Relaxed structures: Pmmn RuB2(001) on Pnma PtSi(011)

6 cells of RuB2(001) on 2 of PtSi(011), with [100] along [100]; the film is strained by −0.4% and −1.9% in the plane and +0.6% along its normal. The learned potential PET-MAD placed the film on the substrate, for up to three pairs of terminations. DFT then relaxed up to 6 Å on each side of the interface, with the rest of the substrate held and the rest of the film rigid, and the same atoms of each slab alone.

The interface (72 B, 32 Pt, 36 Ru and 32 Si atoms), relaxed in r2SCAN+rVV10:
172
Lattice="5.6106 0 0 0 13.8836 0 0 0 38.4" pbc="T T F"
Si 4.641 3.049 7.515
Si 3.775 6.523 7.519
Si 4.641 9.991 7.515
Si 3.775 13.465 7.519
Pt 2.801 1.65 8.328
Pt 5.607 5.12 8.332
Pt 2.801 8.592 8.328
Pt 5.607 12.062 8.332
Pt 5.565 1.035 8.566
Pt 2.845 4.506 8.562
Pt 5.565 7.977 8.566
Pt 2.845 11.448 8.562
Si 1.015 3.086 9.293
Si 1.785 6.557 9.297
Si 1.015 10.027 9.293
Si 1.785 13.499 9.297
Si 3.838 1.318 10.444
Si 4.578 4.788 10.447
Si 3.838 8.26 10.444
Si 4.578 11.73 10.447
Pt 2.805 3.368 11.314
Pt 5.609 6.839 11.317
Pt 2.805 10.31 11.314
Pt 5.609 13.781 11.317
Pt 0.022 2.785 11.578
Pt 2.782 6.256 11.576
Pt 0.022 9.727 11.578
Pt 2.782 13.198 11.576
Si 1.81 1.371 12.452
Si 0.995 4.842 12.452
Si 1.81 8.313 12.452
Si 0.995 11.784 12.452
Si 3.848 3.127 13.513
Si 4.631 6.59 13.529
Si 3.826 10.035 13.519
Si 4.615 13.521 13.516
Pt 2.834 5.179 14.304
Pt 2.827 12.104 14.332
Pt 0 1.71 14.382
Pt 0.001 8.627 14.387
Pt 2.814 1.123 14.57
Pt 2.82 8.063 14.647
Pt 0.018 4.625 14.719
Pt 0.017 11.502 14.652
Si 1.803 3.197 15.487
Si 1.787 10.099 15.536
Si 1.026 13.57 15.476
Si 1.106 6.665 15.581
Si 4.647 1.399 16.633
Si 3.853 11.743 16.615
Si 3.777 4.904 16.654
Si 4.659 8.237 16.755
Pt 2.806 0.009 17.22
Pt 2.763 6.953 17.426
Pt 0.049 10.305 17.428
Pt 0.058 3.342 17.535
Pt 2.867 2.914 17.591
Pt 5.591 6.134 17.553
Pt 2.834 9.799 17.635
Pt 5.576 13.201 17.603
Si 1.173 1.313 18.327
Si 1.827 11.985 18.415
Si 1.661 4.674 18.931
Si 1.254 8.612 19.064
Ru 2.782 1.828 20.19
Ru 5.554 1.857 20.191
Ru 0.051 6.531 20.187
Ru 2.822 6.486 20.168
Ru 0.051 11.131 20.154
Ru 2.85 11.069 20.237
B 1.391 3.305 20.94
B 4.205 3.349 20.936
B 4.237 5.013 20.914
B 4.241 7.972 20.945
B 1.458 12.598 20.932
B 4.206 12.587 20.925
B 1.395 0.377 20.968
B 4.188 0.395 20.98
B 1.417 5.042 20.968
B 1.448 7.912 21.019
B 4.245 9.642 20.969
B 1.446 9.679 20.989
B 0.005 0.948 22.109
B 2.8 0.947 22.127
B 2.823 2.761 22.089
B 5.59 2.773 22.112
B 2.85 5.579 22.091
B 5.595 5.581 22.086
B 0.009 7.394 22.119
B 2.883 7.395 22.098
B 0.018 10.216 22.093
B 2.879 10.184 22.143
B 0.02 12.03 22.081
B 2.826 12.012 22.113
Ru 1.409 4.17 22.964
Ru 4.211 4.173 23.003
Ru 1.446 8.799 22.987
Ru 4.264 8.794 23.027
Ru 1.413 13.418 23.007
Ru 4.218 13.42 23.002
Ru 2.826 1.85 24.187
Ru 0.022 1.857 24.185
Ru 0.018 6.484 24.186
Ru 2.826 6.481 24.182
Ru 0.016 11.112 24.18
Ru 2.822 11.109 24.191
B 1.424 0.447 25.044
B 4.229 0.447 25.044
B 1.422 3.261 25.045
B 4.228 3.261 25.045
B 1.424 5.075 25.044
B 4.229 5.075 25.044
B 1.422 7.889 25.045
B 4.228 7.889 25.045
B 1.424 9.703 25.044
B 4.229 9.703 25.044
B 1.422 12.517 25.045
B 4.228 12.517 25.045
B 0.02 0.946 26.164
B 2.826 0.946 26.164
B 0.021 2.762 26.166
B 2.826 2.762 26.166
B 0.02 5.574 26.164
B 2.826 5.574 26.164
B 0.021 7.39 26.166
B 2.826 7.39 26.166
B 0.02 10.201 26.164
B 2.826 10.201 26.164
B 0.021 12.018 26.166
B 2.826 12.018 26.166
Ru 1.423 4.169 27.021
Ru 4.228 4.169 27.021
Ru 1.423 8.797 27.021
Ru 4.228 8.797 27.021
Ru 1.423 13.425 27.021
Ru 4.228 13.425 27.021
Ru 0.022 1.854 28.203
Ru 2.827 1.854 28.203
Ru 0.022 6.482 28.203
Ru 2.827 6.482 28.203
Ru 0.022 11.11 28.203
Ru 2.827 11.11 28.203
B 1.424 0.465 29.088
B 4.229 0.465 29.088
B 1.423 3.245 29.089
B 4.229 3.245 29.089
B 1.424 5.093 29.088
B 4.229 5.093 29.088
B 1.423 7.873 29.089
B 4.229 7.873 29.089
B 1.424 9.721 29.088
B 4.229 9.721 29.088
B 1.423 12.501 29.089
B 4.229 12.501 29.089
B 0.02 1.014 30.252
B 2.825 1.014 30.252
B 0.019 2.696 30.251
B 2.824 2.696 30.251
B 0.02 5.641 30.252
B 2.825 5.641 30.252
B 0.019 7.323 30.251
B 2.824 7.323 30.251
B 0.02 10.269 30.252
B 2.825 10.269 30.252
B 0.019 11.951 30.251
B 2.824 11.951 30.251
Ru 1.422 4.168 30.928
Ru 4.227 4.168 30.928
Ru 1.422 8.796 30.928
Ru 4.227 8.796 30.928
Ru 1.422 13.424 30.928
Ru 4.227 13.424 30.928

The strained slab of Pmmn RuB2(001) alone (72 B and 36 Ru atoms), relaxed in r2SCAN+rVV10:
108
Lattice="5.6106 0 0 0 13.8836 0 0 0 24" pbc="T T F"
Ru 0.031 1.841 6.647
Ru 2.836 1.841 6.647
Ru 0.031 6.469 6.647
Ru 2.836 6.469 6.647
Ru 0.031 11.097 6.647
Ru 2.836 11.097 6.647
B 1.433 0.379 7.342
B 4.239 0.379 7.342
B 1.433 3.302 7.342
B 4.239 3.302 7.342
B 1.433 5.007 7.342
B 4.239 5.007 7.342
B 1.433 7.93 7.342
B 4.239 7.93 7.342
B 1.433 9.635 7.342
B 4.239 9.635 7.342
B 1.433 12.558 7.342
B 4.239 12.558 7.342
B 0.031 0.921 8.508
B 2.836 0.921 8.508
B 0.031 2.76 8.508
B 2.836 2.76 8.508
B 0.031 5.549 8.508
B 2.836 5.549 8.508
B 0.031 7.388 8.508
B 2.836 7.388 8.508
B 0.031 10.177 8.508
B 2.836 10.177 8.508
B 0.031 12.016 8.508
B 2.836 12.016 8.508
Ru 1.434 4.155 9.383
Ru 4.239 4.155 9.383
Ru 1.434 8.782 9.383
Ru 4.239 8.782 9.383
Ru 1.434 13.41 9.383
Ru 4.239 13.41 9.383
Ru 0.03 1.841 10.575
Ru 2.836 1.841 10.575
Ru 0.03 6.469 10.575
Ru 2.836 6.469 10.575
Ru 0.03 11.097 10.575
Ru 2.836 11.097 10.575
B 1.434 0.434 11.439
B 4.239 0.434 11.439
B 1.432 3.247 11.44
B 4.238 3.247 11.44
B 1.434 5.062 11.439
B 4.239 5.062 11.439
B 1.432 7.875 11.44
B 4.238 7.875 11.44
B 1.434 9.69 11.439
B 4.239 9.69 11.439
B 1.432 12.503 11.44
B 4.238 12.503 11.44
B 0.03 0.932 12.559
B 2.836 0.932 12.559
B 0.031 2.748 12.561
B 2.836 2.748 12.561
B 0.03 5.56 12.559
B 2.836 5.56 12.559
B 0.031 7.376 12.561
B 2.836 7.376 12.561
B 0.03 10.188 12.559
B 2.836 10.188 12.559
B 0.031 12.004 12.561
B 2.836 12.004 12.561
Ru 1.433 4.156 13.416
Ru 4.238 4.156 13.416
Ru 1.433 8.783 13.416
Ru 4.238 8.783 13.416
Ru 1.433 13.411 13.416
Ru 4.238 13.411 13.416
Ru 0.032 1.841 14.599
Ru 2.837 1.841 14.599
Ru 0.032 6.469 14.599
Ru 2.837 6.469 14.599
Ru 0.032 11.097 14.599
Ru 2.837 11.097 14.599
B 1.433 0.451 15.483
B 4.239 0.451 15.483
B 1.433 3.231 15.484
B 4.238 3.231 15.484
B 1.433 5.079 15.483
B 4.239 5.079 15.483
B 1.433 7.859 15.484
B 4.238 7.859 15.484
B 1.433 9.707 15.483
B 4.239 9.707 15.483
B 1.433 12.487 15.484
B 4.238 12.487 15.484
B 0.03 1 16.647
B 2.835 1 16.647
B 0.029 2.682 16.646
B 2.834 2.682 16.646
B 0.03 5.628 16.647
B 2.835 5.628 16.647
B 0.029 7.31 16.646
B 2.834 7.31 16.646
B 0.03 10.256 16.647
B 2.835 10.256 16.647
B 0.029 11.938 16.646
B 2.834 11.938 16.646
Ru 1.432 4.154 17.324
Ru 4.237 4.154 17.324
Ru 1.432 8.782 17.324
Ru 4.237 8.782 17.324
Ru 1.432 13.41 17.324
Ru 4.237 13.41 17.324
